Relaxed point defects in HfSnFe (F-43m)

Each is one defect in a periodic cell, named by the atoms that it adds and removes. Nearby atoms may have rearranged, and its site needn't be the most stable one. Unless it was free, the lattice is the bulk crystal's, which may come from another functional.

One interstitial H atom (Fe4HHf4Sn4, net moment 6.8 μB), relaxed in r2SCAN with the lattice free:
13
Lattice="0.0372 0.0001 -6.2379 6.2379 0.0001 -0.0372 0.0001 -6.1809 -0.0001" pbc="T T T"
Sn 3.144 -0.002 -6.198
Fe 1.647 -4.615 -4.701
Fe 4.766 -1.537 -4.719
Sn 0.15 -0.002 -3.204
Hf 0.07 -3.1 -3.124
Sn 3.198 -3.09 -3.149
Hf 3.232 -0.005 -3.116
Fe 4.747 -4.643 -1.6
Fe 1.628 -1.537 -1.582
H 4.747 -0.04 -1.6
Sn 0.058 -3.09 -0.014
Hf 3.187 -3.1 -0.04
Hf 0.025 -0.005 -0.048
